Relaxed structures from a DFT study of interstitial H near the interface of Al2O3 on GaN(0001)

They can include metastable forms and reference structures, such as a clean host or a free molecule. Learned potentials proposed many of the starting structures, and made any amorphous part.

A periodic cell (Al52Ga75H5N75O79, net moment 1 μB), relaxed in r2SCAN:
286
Lattice="11.4785 0 0 -0.4415 11.47 0 -0.3313 -0.3754 23.6772" pbc="T T T"
N 0.787 10.101 0.035
N 8.72 2.488 0.111
N 2.518 4.017 0.067
N 10.924 4.802 0.13
N 6.532 0.189 0.227
N 0.32 1.705 0.193
N 4.747 6.276 0.2
N 6.956 8.553 0.168
N 3.897 9.371 0.189
N 1.666 7.07 0.251
N 10.03 7.84 0.304
N 9.147 10.901 0.288
N 7.833 5.53 0.461
Ga 5.143 1.498 0.676
Ga 2.148 2.205 0.705
Ga 10.463 3.018 0.794
Ga 7.315 3.683 0.784
Ga 4.298 4.473 0.773
Ga 1.22 5.246 0.807
Ga 3.456 7.586 0.835
Ga 0.337 8.379 0.846
Ga 5.656 9.852 0.837
Ga 2.538 10.641 0.751
Ga 10.961 11.352 0.809
Ga 8.293 0.741 0.86
Ga 9.65 6.045 0.929
Ga 6.465 6.839 0.931
Ga 8.675 9.102 0.914
N 5.174 1.457 2.664
N 2.101 2.213 2.673
N 10.486 2.985 2.737
N 7.379 3.726 2.743
N 4.297 4.501 2.729
N 1.215 5.271 2.746
N 2.531 10.633 2.71
N 10.943 11.385 2.746
N 8.278 0.705 2.783
N 9.618 6.033 2.838
N 6.499 6.818 2.84
N 3.42 7.574 2.767
N 0.339 8.343 2.776
N 8.71 9.101 2.829
N 5.639 9.87 2.77
Ga 6.495 0.202 3.382
Ga 3.421 0.946 3.351
Ga 0.345 1.706 3.372
Ga 8.72 2.485 3.414
Ga 5.615 3.219 3.376
Ga 2.536 3.983 3.376
Ga 10.945 4.75 3.433
Ga 7.827 5.51 3.415
Ga 4.726 6.281 3.413
Ga 1.656 7.054 3.409
Ga 10.054 7.831 3.443
Ga 3.858 9.369 3.388
Ga 0.788 10.125 3.414
Ga 9.17 10.899 3.418
Ga 6.944 8.605 3.463
N 6.507 0.189 5.329
N 3.415 0.94 5.309
N 0.336 1.696 5.326
N 5.628 3.228 5.324
N 2.529 3.988 5.331
N 3.858 9.361 5.336
N 8.73 2.472 5.358
N 10.936 4.75 5.373
N 7.836 5.521 5.354
N 4.739 6.293 5.351
N 1.65 7.047 5.353
N 10.051 7.819 5.378
N 6.956 8.603 5.391
N 0.773 10.11 5.354
N 9.171 10.888 5.361
Ga 11.38 -0.081 6.003
Ga 8.275 0.683 5.989
Ga 5.173 1.448 5.969
Ga 2.093 2.203 5.983
Ga 10.501 2.963 6.003
Ga 7.393 3.739 5.984
Ga 4.299 4.5 5.955
Ga 1.218 5.265 6.009
Ga 9.603 6.029 5.994
Ga 6.515 6.804 5.98
Ga 3.414 7.576 5.974
Ga 0.337 8.328 6.01
Ga 8.735 9.104 6.01
Ga 5.619 9.883 5.989
Ga 2.533 10.633 5.984
N 8.277 0.669 7.94
N 5.163 1.45 7.913
N 2.085 2.197 7.942
N 7.399 3.739 7.931
N 4.305 4.511 7.893
N 9.597 6.022 7.94
N 6.529 6.82 7.92
N 3.414 7.577 7.918
N 5.619 9.89 7.933
N 2.519 10.627 7.931
N -0.09 -0.099 7.955
N 10.506 2.953 7.957
N 1.208 5.262 7.975
N 0.337 8.313 7.958
N 8.753 9.095 7.953
Ga 5.619 3.229 8.526
Ga 2.561 3.977 8.545
Ga 4.755 6.304 8.502
Ga 6.964 8.622 8.537
Ga 6.497 0.209 8.586
Ga 3.412 0.926 8.584
Ga 0.334 1.664 8.626
Ga 8.728 2.451 8.556
Ga 10.896 4.748 8.592
Ga 7.83 5.531 8.574
Ga 1.668 7.057 8.59
Ga 10.055 7.79 8.6
Ga 3.851 9.365 8.553
Ga 0.776 10.085 8.62
Ga 9.182 10.884 8.599
N 4.77 6.323 10.423
N 6.468 0.261 10.541
N 3.387 0.913 10.539
N 8.734 2.451 10.493
N 5.615 3.243 10.458
N 2.597 3.969 10.501
N 7.803 5.532 10.536
N 6.975 8.67 10.47
N 3.846 9.374 10.491
N 9.203 10.89 10.545
N 0.327 1.623 10.613
N 10.871 4.742 10.568
N 1.692 7.026 10.572
N 10.059 7.753 10.551
N 0.787 10.016 10.584
Ga 7.384 3.716 11.045
Ga 1.223 5.21 10.998
Ga 10.474 2.924 11.139
Ga 4.366 4.561 11.069
Ga 6.499 6.869 11.08
Ga 3.481 7.589 11.096
Ga 8.763 9.111 11.099
Ga 5.619 9.927 11.079
Ga 8.269 0.674 11.196
Ga 5.107 1.521 11.192
Ga 2.101 2.201 11.155
Ga 2.524 10.6 11.203
Ga 9.53 6.019 11.273
Ga 0.331 8.232 11.252
Ga -0.521 11.267 11.306
H 8.312 0.631 12.731
O 1.156 5 12.831
O 6.573 7.383 12.848
O 7.309 3.325 12.863
O 4.814 4.801 12.906
O 3.885 7.521 12.899
O 9.068 8.967 12.93
O 5.32 10.011 12.895
O 4.663 1.985 12.988
O 1.824 2.393 12.99
O 10.423 2.98 13.082
O 9.033 6.138 13.133
O -0.255 10.695 13.106
O 2.548 10.806 13.083
O 0.229 7.835 13.157
Al 5.616 3.323 13.731
Al 8.136 7.671 13.656
Al 0.566 3.547 13.767
Al 5.294 8.401 13.809
Al 8.749 2.876 13.856
Al 4.056 6.074 13.909
Al 0.874 6.364 13.908
Al 4.138 10.9 13.968
Al 10.571 9.179 14.067
Al 1.141 11.095 14.294
Al 2.973 2.327 14.353
O 8.694 1.328 14.77
O -0.249 5.227 14.806
O 2.454 6.196 14.751
O 4.129 3.6 14.945
Al 9.38 5.737 14.887
O 6.97 8.629 14.853
O 5.578 0.464 14.996
O 4.253 9.424 14.99
O 8.967 4.031 15.122
O 5.084 6.863 15.083
O 9.666 7.637 15.087
O 0.478 0.749 15.198
O 3.124 0.697 15.169
O 6.663 2.95 15.196
O 0.733 9.581 15.224
O 9.464 10.25 15.226
O 1.451 3.102 15.301
Al 10.199 0.502 15.365
Al 7.056 1.166 15.584
O 7.549 5.956 15.665
Al 7.974 9.648 15.928
Al 6.514 7.331 16.124
Al 7.46 4.215 16.209
Al 4.534 0.842 16.485
Al 2.462 6.521 16.485
Al 0.701 2.001 16.602
Al -0.072 5.105 16.593
O 7.261 11.087 16.562
Al 4.267 3.949 16.653
Al 4.103 9.178 16.678
O 10.388 1.485 16.817
O 0.768 6.593 16.849
O 9.789 5.833 16.88
O 2.638 8.225 16.872
Al 0.99 9.04 16.876
Al 9.637 7.631 16.984
O 7.988 8.284 17.073
O 6.168 1.445 17.206
O 5.869 4.503 17.23
O 3.817 2.358 17.261
O 3.19 5.198 17.399
O 5.363 8.079 17.364
O 10.769 8.922 17.424
O 0.109 3.606 17.476
O 4.005 10.77 17.476
O 8.528 3.806 17.688
Al 9.545 2.432 17.993
Al 7.143 0.349 18.076
O 1.546 1.418 18.135
Al 9.117 5.367 18.523
O 1.551 9.846 18.468
O 8.502 1.173 18.738
Al 3.257 2.305 18.935
O 9.686 7.193 18.945
Al 5.809 4.636 18.992
Al 5.081 7.69 19.067
Al 10.289 9.347 19.09
Al 1.547 -0.024 19.201
O 5.925 10.777 19.268
O -0.626 11.058 19.294
Al 0.31 3.493 19.358
O 2.139 3.683 19.382
O 10.69 4.967 19.397
Al 2.926 5.324 19.378
O 7.474 5.275 19.396
O 4.649 6.014 19.359
O 3.751 8.815 19.437
O 8.695 10.123 19.375
Al 4.104 10.657 19.376
O 10.549 2.231 19.476
O 1.661 6.636 19.461
O 3.406 0.605 19.605
O 4.805 3.311 19.646
Al 1.937 8.446 19.648
Al 9.864 0.524 19.69
Al -0.22 6.673 19.796
Al 7.13 9.664 19.876
O 6.514 8.066 19.959
O 0.092 8.504 20.063
O 1.583 -0.284 21.128
Al 7.625 5.172 21.124
O 6.723 2.103 21.29
O 0.515 3.668 21.304
O 3.105 5.132 21.304
O 3.979 10.621 21.331
O 9.303 0.649 21.416
O 3.417 2.299 21.543
Al 5.242 2.965 21.531
O 8.887 3.945 21.542
O 10.752 6.322 21.533
O 2.026 8.647 21.466
O 5.918 4.828 21.561
O 7.257 9.724 21.648
Al 3.166 0.467 21.678
O 7.997 6.82 21.744
O 4.824 7.638 21.745
O 10.015 9.249 21.754
Al 0.47 9.595 21.774
Al 8.31 2.153 21.909
Al 2.233 3.654 21.851
Al 10.584 4.544 21.934
Al 6.616 8.05 21.916
Al 4.516 5.896 22.026
Al 3.652 9.004 22.014
Al 9.614 7.516 22.161
Al 8.765 10.483 22.15
H -0.036 1.309 22.848
H 6.231 -0.221 22.883
H 1.34 6.727 22.907
H 7.467 5.275 23.144
N 3.083 0.523 23.644
N 5.261 2.89 23.642

A periodic cell (Al52Ga75H5N75O79, charge -1), relaxed in r2SCAN:
286
Lattice="11.4785 0 0 -0.4415 11.47 0 -0.3313 -0.3754 23.6772" pbc="T T T"
N 2.547 4.008 0.048
N 0.797 10.096 0.04
N 8.746 2.451 0.128
N 10.975 4.79 0.132
N 7.888 5.528 0.112
N 6.544 0.173 0.231
N 0.341 1.692 0.185
N 4.747 6.278 0.189
N 6.963 8.55 0.157
N 3.899 9.376 0.198
N 1.692 7.07 0.259
N 10.06 7.837 0.302
N 9.152 10.887 0.287
Ga 5.168 1.481 0.657
Ga 2.162 2.204 0.677
Ga 7.383 3.752 0.666
Ga 4.321 4.473 0.734
Ga 2.545 10.645 0.735
Ga 10.475 3.011 0.753
Ga 1.246 5.243 0.792
Ga 9.603 6.015 0.821
Ga 6.563 6.758 0.787
Ga 3.483 7.587 0.831
Ga 0.35 8.367 0.833
Ga 5.675 9.835 0.811
Ga 10.962 11.342 0.788
Ga 8.302 0.734 0.851
Ga 8.687 9.083 0.88
N 5.188 1.449 2.658
N 2.116 2.21 2.66
N 10.508 2.978 2.719
N 7.401 3.733 2.686
N 4.314 4.493 2.707
N 1.241 5.267 2.741
N 2.544 10.633 2.707
N 10.956 11.38 2.738
N 8.292 0.694 2.785
N 9.628 6.021 2.775
N 6.532 6.793 2.751
N 3.44 7.571 2.768
N 0.361 8.337 2.774
N 8.727 9.093 2.811
N 5.652 9.861 2.759
Ga 3.435 0.947 3.334
Ga 0.357 1.704 3.349
Ga 5.647 3.22 3.327
Ga 6.51 0.191 3.361
Ga 8.732 2.489 3.366
Ga 2.558 3.979 3.354
Ga 10.954 4.75 3.385
Ga 7.847 5.503 3.359
Ga 4.766 6.275 3.358
Ga 1.677 7.048 3.395
Ga 10.065 7.81 3.394
Ga 6.958 8.575 3.406
Ga 3.874 9.367 3.367
Ga 0.8 10.12 3.397
Ga 9.182 10.887 3.394
N 6.518 0.185 5.316
N 3.425 0.94 5.299
N 0.35 1.694 5.314
N 8.743 2.472 5.329
N 5.644 3.227 5.295
N 2.543 3.984 5.319
N 10.948 4.749 5.345
N 7.851 5.519 5.319
N 4.759 6.291 5.317
N 1.666 7.043 5.346
N 10.065 7.811 5.347
N 3.868 9.359 5.324
N 0.786 10.108 5.345
N 9.187 10.882 5.347
N 6.967 8.591 5.353
Ga 5.187 1.451 5.946
Ga 4.317 4.5 5.927
Ga 11.393 -0.082 5.989
Ga 8.29 0.683 5.958
Ga 2.105 2.202 5.971
Ga 10.511 2.963 5.978
Ga 7.408 3.739 5.952
Ga 1.228 5.26 5.988
Ga 9.613 6.024 5.965
Ga 6.532 6.796 5.952
Ga 3.434 7.569 5.953
Ga 0.347 8.323 5.988
Ga 8.747 9.093 5.976
Ga 5.635 9.873 5.958
Ga 2.546 10.633 5.97
N -0.074 -0.096 7.947
N 8.293 0.669 7.913
N 5.173 1.452 7.894
N 2.094 2.2 7.935
N 10.516 2.95 7.941
N 7.411 3.739 7.907
N 4.312 4.511 7.873
N 9.605 6.02 7.918
N 6.539 6.814 7.901
N 3.427 7.574 7.906
N 0.346 8.313 7.943
N 8.763 9.089 7.927
N 5.63 9.882 7.906
N 2.532 10.63 7.92
N 1.216 5.26 7.961
Ga 8.734 2.452 8.544
Ga 5.631 3.234 8.51
Ga 2.57 3.978 8.543
Ga 4.768 6.298 8.497
Ga 6.975 8.618 8.518
Ga 3.862 9.367 8.541
Ga 6.511 0.204 8.551
Ga 3.422 0.931 8.582
Ga 0.345 1.668 8.629
Ga 10.901 4.747 8.58
Ga 7.841 5.527 8.563
Ga 1.676 7.056 8.577
Ga 10.064 7.787 8.588
Ga 0.791 10.084 8.614
Ga 9.194 10.879 8.576
N 5.622 3.254 10.439
N 4.778 6.316 10.424
N 6.485 0.254 10.494
N 3.397 0.924 10.537
N 8.731 2.453 10.482
N 2.596 3.976 10.503
N 7.809 5.533 10.528
N 10.065 7.751 10.541
N 6.982 8.67 10.451
N 3.851 9.382 10.481
N 9.216 10.884 10.521
N 0.337 1.634 10.624
N 10.868 4.742 10.552
N 1.695 7.03 10.561
N 0.802 10.018 10.576
Ga 1.217 5.215 11.002
Ga 10.466 2.927 11.148
Ga 7.383 3.718 11.062
Ga 4.368 4.553 11.086
Ga 6.51 6.875 11.079
Ga 3.487 7.594 11.082
Ga 8.769 9.11 11.095
Ga 5.628 9.933 11.067
Ga 8.277 0.666 11.176
Ga 5.145 1.516 11.17
Ga 2.118 2.21 11.195
Ga 2.534 10.615 11.221
Ga 9.531 6.019 11.286
Ga 0.334 8.238 11.259
Ga -0.514 11.266 11.3
H 8.305 0.589 12.706
O 1.075 5.027 12.827
O 6.581 7.398 12.842
O 7.289 3.363 12.881
O 4.733 4.75 12.949
O 3.895 7.537 12.879
O 9.069 8.963 12.92
O 5.331 10.044 12.88
O 4.797 1.894 12.956
O 1.84 2.455 13.024
O 10.375 3.005 13.081
O 9.029 6.129 13.142
O -0.25 10.687 13.083
O 2.545 10.85 13.102
O 0.215 7.843 13.158
Al 8.143 7.676 13.678
Al 5.585 3.277 13.783
Al 0.499 3.586 13.783
Al 5.299 8.428 13.811
Al 8.699 2.912 13.9
Al 4.042 6.099 13.901
Al 0.83 6.374 13.939
Al 4.158 10.958 13.957
Al 10.56 9.201 14.079
Al 1.113 11.123 14.323
Al 2.827 2.379 14.521
O 8.615 1.322 14.722
O 2.44 6.189 14.72
O -0.286 5.233 14.836
Al 9.341 5.737 14.935
O 6.96 8.64 14.854
O 4.26 9.46 14.965
O 5.511 0.507 15.065
O 0.388 0.79 15.132
O 4.128 3.505 15.06
O 5.074 6.884 15.062
O 9.619 7.633 15.101
O 3.032 0.744 15.242
O 6.658 2.985 15.246
O 8.954 4.031 15.185
O 0.681 9.597 15.228
O 9.427 10.262 15.209
Al 10.12 0.525 15.344
O 1.36 3.138 15.32
Al 7.015 1.183 15.627
O 7.515 5.954 15.681
Al 7.955 9.656 15.95
Al 6.491 7.338 16.134
Al 7.441 4.234 16.318
Al 2.455 6.529 16.458
Al 4.475 0.883 16.577
Al 0.608 1.993 16.601
Al -0.118 5.137 16.648
O 7.258 11.11 16.575
Al 4.082 9.201 16.656
O 10.281 1.553 16.759
Al 4.313 3.937 16.791
O 0.745 6.648 16.779
O 2.627 8.236 16.805
Al 0.947 8.989 16.872
O 9.747 5.839 16.953
Al 9.586 7.616 17.043
O 7.946 8.285 17.087
O 6.164 1.454 17.25
O 5.328 8.087 17.346
O 5.901 4.527 17.414
O 3.174 5.223 17.379
O 10.723 8.914 17.433
O 3.833 2.377 17.474
O 0.115 3.621 17.484
O 3.978 10.769 17.476
O 8.517 3.833 17.772
O 1.399 1.288 18
Al 9.528 2.449 18.034
Al 7.149 0.358 18.115
O 1.521 9.806 18.444
Al 9.086 5.351 18.717
O 8.507 1.178 18.781
O 9.68 7.213 19.005
Al 1.524 -0.033 19.131
Al 5.053 7.691 19.053
Al 10.26 9.324 19.12
O 5.904 10.74 19.236
Al 3.524 2.364 19.266
Al 0.366 3.471 19.345
Al 5.919 4.71 19.271
O -0.641 11.019 19.334
O 2.222 3.676 19.365
O 10.764 4.982 19.398
Al 2.891 5.367 19.351
O 4.605 6.024 19.352
O 1.639 6.668 19.405
O 3.726 8.812 19.422
O 8.668 10.11 19.362
Al 4.095 10.642 19.374
O 10.595 2.214 19.452
O 3.376 0.566 19.568
Al 9.885 0.533 19.722
O 7.584 5.186 19.726
Al 1.922 8.461 19.652
O 5.048 3.228 19.811
Al -0.211 6.678 19.827
O 6.491 8.056 19.936
Al 7.111 9.655 19.878
O 0.09 8.507 20.087
O 1.572 -0.307 21.124
O 0.568 3.631 21.277
O 3.005 5.202 21.293
O 3.955 10.614 21.322
O 9.355 0.638 21.439
O 6.653 1.515 21.365
O 3.32 2.261 21.392
O 9.091 3.815 21.519
O 5.775 4.968 21.47
O 2.022 8.629 21.479
Al 3.141 0.45 21.644
Al 5.57 2.896 21.627
O 10.801 6.314 21.563
O 7.25 9.713 21.643
Al 7.614 5.04 21.709
Al 2.26 3.656 21.818
O 8.033 6.881 21.751
O 4.809 7.676 21.752
O 10.02 9.254 21.763
Al 0.458 9.59 21.76
Al 8.227 2.131 21.897
Al 10.654 4.504 21.918
Al 6.635 8.02 21.885
Al 4.433 5.942 22.003
Al 3.644 9.013 22.018
Al 9.626 7.51 22.149
Al 8.754 10.481 22.137
H 7.104 3.465 22.171
H -0.031 1.292 22.841
H 6.266 -0.17 22.884
H 1.363 6.726 22.916
N 3.097 0.528 23.631
N 5.271 2.867 23.646

A periodic cell (Al52Ga75H5N75O79, charge -1), relaxed in r2SCAN:
286
Lattice="11.4785 0 0 -0.4415 11.47 0 -0.3313 -0.3754 23.6772" pbc="T T T"
N 8.709 2.382 0.042
N 11.046 4.817 0.049
N 0.786 10.097 0.042
N 2.548 4.005 0.083
N 6.52 0.167 0.237
N 0.296 1.727 0.235
N 4.736 6.269 0.163
N 6.96 8.569 0.15
N 3.901 9.372 0.192
N 1.692 7.087 0.259
N 10.038 7.795 0.309
N 9.158 10.871 0.29
Ga 5.161 1.502 0.67
Ga 2.128 2.204 0.707
Ga 7.434 3.759 0.684
Ga 4.334 4.462 0.747
Ga 2.537 10.635 0.746
Ga 8.293 0.714 0.837
Ga 10.369 3.116 0.816
Ga 1.248 5.257 0.786
Ga 9.556 5.876 0.828
Ga 6.547 6.762 0.753
Ga 3.48 7.581 0.821
Ga 0.322 8.354 0.839
Ga 5.666 9.832 0.831
Ga 10.959 11.367 0.803
Ga 8.697 9.061 0.889
H 9.18 4.258 1.422
N 5.182 1.442 2.666
N 2.12 2.202 2.683
N 7.354 3.723 2.715
N 4.3 4.494 2.715
N 1.224 5.268 2.741
N 6.534 6.789 2.724
N 2.544 10.625 2.713
N 8.288 0.702 2.775
N 10.535 2.946 2.794
N 9.625 6.071 2.813
N 3.44 7.565 2.761
N 0.361 8.341 2.778
N 8.722 9.106 2.816
N 5.65 9.858 2.769
N 10.959 11.371 2.751
Ga 3.436 0.938 3.341
Ga 5.622 3.214 3.346
Ga 6.512 0.193 3.363
Ga 0.368 1.688 3.378
Ga 8.729 2.501 3.37
Ga 2.541 3.981 3.355
Ga 10.931 4.754 3.39
Ga 7.852 5.498 3.357
Ga 4.768 6.272 3.352
Ga 1.671 7.044 3.39
Ga 10.065 7.83 3.408
Ga 6.961 8.568 3.401
Ga 3.871 9.36 3.371
Ga 0.8 10.115 3.403
Ga 9.178 10.897 3.395
N 6.519 0.184 5.32
N 3.426 0.935 5.309
N 0.357 1.685 5.344
N 8.736 2.471 5.34
N 5.633 3.223 5.314
N 2.538 3.984 5.324
N 7.846 5.519 5.322
N 4.76 6.29 5.313
N 1.665 7.043 5.346
N 3.867 9.357 5.328
N 10.945 4.753 5.357
N 10.066 7.823 5.366
N 6.967 8.589 5.351
N 0.788 10.106 5.354
N 9.184 10.887 5.352
Ga 4.311 4.502 5.928
Ga 6.531 6.795 5.949
Ga 3.433 7.567 5.948
Ga 11.392 -0.087 5.998
Ga 8.288 0.685 5.963
Ga 5.186 1.446 5.953
Ga 2.109 2.201 5.979
Ga 10.51 2.962 5.974
Ga 7.403 3.739 5.951
Ga 1.224 5.261 5.988
Ga 9.611 6.03 5.961
Ga 0.349 8.323 5.993
Ga 8.744 9.099 5.978
Ga 5.636 9.871 5.956
Ga 2.546 10.63 5.975
N 8.291 0.669 7.921
N 5.175 1.449 7.903
N 2.099 2.2 7.944
N 10.518 2.951 7.946
N 7.412 3.74 7.909
N 4.312 4.513 7.877
N 9.606 6.022 7.921
N 6.54 6.815 7.899
N 3.426 7.574 7.902
N 0.35 8.312 7.95
N 8.762 9.093 7.933
N 5.632 9.883 7.908
N 2.533 10.629 7.928
N -0.075 -0.099 7.958
N 1.218 5.26 7.966
Ga 8.736 2.453 8.54
Ga 5.633 3.234 8.504
Ga 2.571 3.979 8.544
Ga 4.768 6.302 8.488
Ga 6.976 8.617 8.515
Ga 3.864 9.363 8.537
Ga 6.511 0.203 8.558
Ga 3.424 0.93 8.585
Ga 0.348 1.669 8.626
Ga 10.903 4.748 8.575
Ga 7.842 5.529 8.555
Ga 1.678 7.055 8.576
Ga 10.065 7.788 8.583
Ga 0.791 10.083 8.614
Ga 9.192 10.881 8.581
N 5.629 3.255 10.434
N 4.78 6.323 10.412
N 6.986 8.668 10.45
N 6.484 0.252 10.508
N 3.399 0.925 10.542
N 8.739 2.453 10.482
N 2.601 3.976 10.507
N 7.813 5.535 10.522
N 10.069 7.753 10.541
N 3.853 9.376 10.48
N 9.215 10.887 10.529
N 0.344 1.635 10.627
N 10.874 4.744 10.556
N 1.698 7.03 10.563
N 0.801 10.019 10.579
Ga 7.391 3.721 11.047
Ga 1.223 5.216 11.001
Ga 10.474 2.928 11.14
Ga 4.376 4.56 11.068
Ga 6.51 6.871 11.07
Ga 3.489 7.589 11.086
Ga 8.772 9.11 11.09
Ga 5.631 9.925 11.062
Ga 8.278 0.67 11.179
Ga 5.143 1.524 11.173
Ga 2.122 2.213 11.198
Ga 2.538 10.611 11.204
Ga 9.534 6.02 11.273
Ga 0.338 8.237 11.251
Ga -0.512 11.271 11.295
H 8.309 0.613 12.712
O 1.105 5.028 12.833
O 6.583 7.387 12.834
O 4.776 1.95 12.949
O 7.314 3.37 12.873
O 4.775 4.787 12.912
O 3.882 7.515 12.888
O 9.072 8.963 12.92
O 5.332 10.004 12.878
O 1.838 2.452 13.036
O 10.397 3.002 13.08
O 9.034 6.131 13.134
O -0.251 10.706 13.09
O 2.555 10.833 13.086
O 0.224 7.853 13.161
Al 5.604 3.318 13.745
Al 8.141 7.673 13.663
Al 0.515 3.588 13.787
Al 5.296 8.391 13.807
Al 8.727 2.906 13.882
Al 4.029 6.073 13.915
Al 0.837 6.378 13.934
Al 4.161 10.902 13.941
Al 10.568 9.2 14.069
Al 1.132 11.14 14.297
Al 2.859 2.401 14.51
O 8.652 1.333 14.744
O -0.287 5.23 14.822
O 2.427 6.204 14.752
O 6.964 8.627 14.849
Al 9.34 5.738 14.916
O 5.538 0.477 15.006
O 4.124 3.608 14.991
O 4.25 9.428 14.973
O 5.081 6.865 15.059
O 9.649 7.63 15.095
O 3.053 0.742 15.203
O 0.419 0.788 15.158
O 6.65 2.982 15.225
O 8.972 4.02 15.179
O 0.712 9.629 15.225
O 9.44 10.249 15.211
O 1.372 3.144 15.347
Al 10.146 0.505 15.357
Al 7.025 1.178 15.59
O 7.524 5.946 15.643
Al 7.96 9.644 15.941
Al 6.501 7.323 16.126
Al 7.456 4.227 16.292
Al 4.502 0.847 16.498
Al 2.422 6.502 16.5
Al 0.629 1.978 16.622
Al -0.158 5.073 16.628
O 7.251 11.097 16.554
Al 4.347 3.97 16.725
Al 4.071 9.168 16.664
O 10.326 1.448 16.823
O 2.587 8.226 16.833
O 9.727 5.828 16.941
O 0.742 6.513 16.883
Al 0.976 9.107 16.885
Al 9.623 7.614 17.022
O 7.968 8.27 17.073
O 6.149 1.446 17.204
O 3.812 2.37 17.266
O 5.329 8.065 17.345
O 5.923 4.531 17.372
O 3.23 5.224 17.394
O 10.765 8.915 17.421
O -0.008 3.557 17.487
O 3.981 10.763 17.456
O 8.507 3.824 17.765
Al 9.564 2.464 18.015
Al 7.145 0.373 18.079
O 1.503 1.386 18.095
O 1.557 9.862 18.462
O 8.499 1.192 18.743
Al 9.059 5.365 18.69
Al 3.308 2.331 18.963
O 9.7 7.229 18.973
Al 5.067 7.69 19.062
Al 10.268 9.309 19.109
Al 1.533 -0.016 19.199
Al 5.885 4.65 19.219
O 2.136 3.687 19.301
O 8.675 10.121 19.325
O 5.904 10.805 19.253
O -0.63 11.024 19.295
Al 0.319 3.474 19.37
O 10.714 4.969 19.42
Al 2.925 5.325 19.367
O 4.636 6.026 19.402
O 1.675 6.652 19.443
O 3.741 8.826 19.413
Al 4.089 10.664 19.365
O 10.569 2.201 19.484
O 3.39 0.61 19.585
O 4.792 3.277 19.648
Al 1.939 8.456 19.649
Al 9.865 0.503 19.666
O 7.537 5.226 19.689
Al -0.197 6.678 19.803
O 6.49 8.11 19.932
Al 7.114 9.698 19.869
O 0.114 8.51 20.061
O 1.578 -0.279 21.129
O 6.728 2.094 21.275
O 0.554 3.624 21.268
O 3.039 5.136 21.29
O 3.967 10.628 21.323
O 9.326 0.616 21.385
O 3.4 2.289 21.538
O 5.789 4.777 21.47
O 10.784 6.33 21.528
O 2.035 8.656 21.468
Al 5.244 2.94 21.555
O 8.964 3.862 21.566
Al 7.597 5.15 21.648
O 7.245 9.769 21.633
Al 3.154 0.465 21.689
O 8.029 6.947 21.695
O 4.826 7.648 21.738
O 10.029 9.258 21.737
Al 0.469 9.598 21.775
Al 8.336 2.123 21.867
Al 2.235 3.645 21.879
Al 10.625 4.523 21.89
Al 6.635 8.078 21.893
Al 4.472 5.897 21.981
Al 3.659 9.008 22.018
Al 9.633 7.514 22.166
Al 8.772 10.479 22.151
H 6.231 -0.237 22.894
H -0.079 1.351 22.891
H 1.351 6.735 22.916
N 5.285 2.872 23.64
N 7.468 5.168 23.633
N 3.081 0.522 23.655
